Relaxed structures from a DFT study of interstitial Na at the coherent twin boundary on (111) in ZnTe (F-43m)

They can include metastable forms and reference structures, such as a clean host or a free molecule. Learned potentials proposed many of the starting structures, and made any amorphous part.

A guest at one site (NaTe120Zn120, charge +1), relaxed in r2SCAN:
241
Lattice="12.9704 -7.4884 0 0 14.9769 0 0 0 35.3345" pbc="T T T"
Te 10.808 -3.748 2.623
Te 4.324 -0.005 2.623
Te 8.648 -0.005 2.621
Te 2.162 3.74 2.625
Te 6.486 3.74 2.623
Te 10.809 3.74 2.613
Te 0 7.485 2.623
Te 4.324 7.485 2.623
Te 8.646 7.484 2.621
Te 2.162 11.23 2.621
Te 6.486 11.228 2.613
Te 0 14.972 2.623
Zn 6.487 -1.255 3.487
Zn 10.809 -1.252 3.494
Zn -0.001 2.491 3.491
Zn 4.325 2.491 3.491
Zn 8.651 2.492 3.487
Zn 12.969 2.495 3.487
Zn 2.162 6.238 3.491
Zn 6.486 6.236 3.494
Zn 10.808 6.233 3.487
Zn 4.326 9.983 3.487
Zn 8.644 9.981 3.487
Zn 2.162 13.725 3.494
Te 6.488 -1.261 6.142
Te 8.656 2.494 6.142
Te 12.965 2.498 6.142
Te 10.807 6.227 6.142
Te 4.33 9.986 6.142
Te 8.639 9.982 6.142
Te 12.967 -4.999 6.152
Te 10.807 -1.251 6.152
Te 4.327 2.49 6.152
Te 2.162 6.24 6.152
Te 6.488 6.237 6.152
Te 2.162 13.722 6.152
Zn 4.326 -2.499 7.032
Zn 8.648 -2.504 7.032
Zn 2.162 1.242 7.009
Zn 6.498 1.236 6.994
Zn 10.812 1.244 7.032
Zn -0.001 4.989 7.009
Zn 4.325 4.989 7.009
Zn 8.646 4.985 7.032
Zn 12.969 4.99 7.032
Zn 2.162 8.746 6.994
Zn 6.483 8.733 7.032
Zn 10.797 8.725 6.994
Te 4.329 -2.491 9.698
Te 8.654 -2.513 9.698
Te 12.955 -2.494 9.692
Te 2.162 1.224 9.692
Te 6.569 1.193 9.666
Te 10.821 1.241 9.698
Te 4.339 4.994 9.692
Te 8.64 4.976 9.698
Te 12.965 4.997 9.698
Te 6.473 8.729 9.698
Te 10.725 8.681 9.666
Te 2.162 8.827 9.667
Zn 12.82 -5.086 10.538
Zn 4.474 2.402 10.538
Zn 2.162 6.408 10.537
Zn 6.496 -1.287 10.608
Zn 10.787 -1.242 10.608
Zn 8.681 2.497 10.608
Zn 12.947 2.515 10.608
Zn 6.507 6.246 10.608
Zn 10.798 6.201 10.608
Zn 4.347 10.004 10.608
Zn 8.613 9.985 10.608
Zn 2.162 13.697 10.609
Na 2.162 3.738 11.477
Te 6.488 -1.256 13.246
Te 10.802 -1.249 13.245
Te 8.651 2.49 13.246
Te 6.492 6.239 13.245
Te 10.806 6.232 13.246
Te -0.001 9.983 13.246
Te 4.325 9.983 13.246
Te 8.644 9.978 13.246
Te 2.162 13.715 13.246
Te 12.951 -5.009 13.257
Te 4.343 2.479 13.257
Te 2.162 6.257 13.257
Zn 10.783 -3.733 14.146
Zn 4.322 -0.036 14.146
Zn 8.641 -0.002 14.144
Zn 12.944 0.008 14.146
Zn 10.809 3.739 14.144
Zn 6.511 3.756 14.146
Zn 4.35 7.497 14.146
Zn 8.653 7.487 14.144
Zn 2.162 11.22 14.144
Zn 6.485 11.227 14.144
Zn 0.001 14.94 14.146
Zn 2.162 3.738 14.312
Te 10.805 -3.75 16.781
Te 4.327 -0.008 16.781
Te 8.647 -0.005 16.78
Te 6.489 3.738 16.781
Te 10.809 3.739 16.781
Te -0.001 7.487 16.781
Te 4.325 7.487 16.781
Te 8.647 7.484 16.78
Te 12.967 7.481 16.781
Te 2.162 11.228 16.78
Te 6.485 11.228 16.781
Te 2.162 3.739 16.88
Zn 8.643 -2.499 17.672
Zn 12.939 -2.483 17.693
Zn 2.162 1.206 17.693
Zn 6.488 1.242 17.673
Zn 10.805 1.246 17.672
Zn 4.355 5.006 17.693
Zn 8.651 4.989 17.672
Zn 2.162 8.735 17.674
Zn 6.489 8.734 17.673
Zn 10.806 8.73 17.673
Zn -0.001 12.471 17.673
Zn 4.324 12.471 17.673
Te 8.646 -2.5 20.309
Te 12.965 -2.498 20.324
Te 2.162 1.237 20.324
Te 6.486 1.243 20.309
Te 10.808 1.244 20.309
Te 4.329 4.991 20.324
Te 8.648 4.988 20.309
Te 2.162 8.732 20.309
Te 6.486 8.732 20.309
Te 10.808 8.732 20.309
Te 0 12.475 20.31
Te 4.324 12.475 20.31
Zn 12.967 -4.999 21.2
Zn 6.485 -1.254 21.196
Zn 10.802 -1.249 21.204
Zn 4.327 2.489 21.2
Zn 8.647 2.492 21.196
Zn 2.162 6.239 21.2
Zn 6.493 6.24 21.204
Zn 10.81 6.235 21.196
Zn -0.001 9.979 21.196
Zn 4.325 9.979 21.196
Zn 8.647 9.981 21.196
Zn 2.162 13.715 21.204
Te 6.485 -1.253 23.835
Te 10.807 -1.251 23.84
Te 0 2.491 23.838
Te 4.324 2.491 23.838
Te 8.647 2.492 23.835
Te 2.162 6.236 23.838
Te 6.488 6.237 23.84
Te 10.809 6.236 23.835
Te 0 9.98 23.835
Te 4.324 9.98 23.835
Te 8.647 9.98 23.835
Te 2.162 13.722 23.84
Zn 10.808 -3.749 24.725
Zn 4.324 -0.005 24.725
Zn 8.645 -0.003 24.726
Zn 2.162 3.74 24.725
Zn 6.486 3.74 24.725
Zn 10.809 3.74 24.724
Zn 0 7.485 24.725
Zn 4.324 7.485 24.725
Zn 8.649 7.485 24.726
Zn 2.162 11.225 24.726
Zn 6.485 11.228 24.724
Zn 0 14.972 24.725
Te 10.809 -3.749 27.377
Te 4.324 -0.004 27.377
Te 8.647 -0.004 27.377
Te 2.162 3.74 27.377
Te 6.486 3.74 27.377
Te 10.809 3.74 27.376
Te 0 7.484 27.377
Te 4.324 7.484 27.377
Te 8.648 7.485 27.377
Te 2.162 11.228 27.377
Te 6.485 11.228 27.376
Te 0 14.973 27.377
Zn 6.485 -1.252 28.26
Zn 10.809 -1.252 28.259
Zn 0 2.492 28.261
Zn 4.324 2.492 28.261
Zn 8.648 2.492 28.26
Zn 2.162 6.236 28.261
Zn 6.486 6.236 28.259
Zn 10.809 6.236 28.26
Zn 0 9.98 28.26
Zn 4.324 9.98 28.26
Zn 8.647 9.981 28.26
Zn 2.162 13.725 28.259
Te 6.486 -1.252 30.904
Te 10.81 -1.253 30.903
Te 0 2.492 30.905
Te 4.324 2.492 30.905
Te 8.647 2.492 30.904
Te 2.162 6.236 30.905
Te 6.485 6.236 30.903
Te 10.809 6.236 30.904
Te 0 9.981 30.904
Te 4.324 9.981 30.904
Te 8.647 9.98 30.904
Te 2.162 13.725 30.903
Zn 8.648 -2.5 31.779
Zn 2.162 1.244 31.78
Zn 6.486 1.244 31.78
Zn 10.809 1.243 31.779
Zn 0.001 4.988 31.781
Zn 4.324 4.988 31.781
Zn 8.647 4.988 31.779
Zn 2.162 8.733 31.78
Zn 6.485 8.732 31.779
Zn 10.809 8.732 31.78
Zn 0.001 12.477 31.779
Zn 4.323 12.477 31.779
Te 8.648 -2.5 34.428
Te 2.162 1.245 34.431
Te 6.486 1.244 34.431
Te 10.81 1.243 34.428
Te 0.001 4.988 34.431
Te 4.323 4.988 34.431
Te 8.646 4.988 34.428
Te 2.162 8.733 34.431
Te 6.485 8.731 34.428
Te 10.809 8.732 34.431
Te 0.001 12.478 34.428
Te 4.323 12.478 34.428
Zn 10.809 -3.748 35.303
Zn 4.324 -0.004 35.303
Zn 8.648 -0.004 35.302
Zn 2.162 3.74 35.304
Zn 6.485 3.74 35.303
Zn 10.809 3.74 35.296
Zn 0.001 7.484 35.303
Zn 4.324 7.484 35.303
Zn 8.647 7.484 35.302
Zn 2.162 11.23 35.302
Zn 6.486 11.229 35.296
Zn 0 14.973 35.303
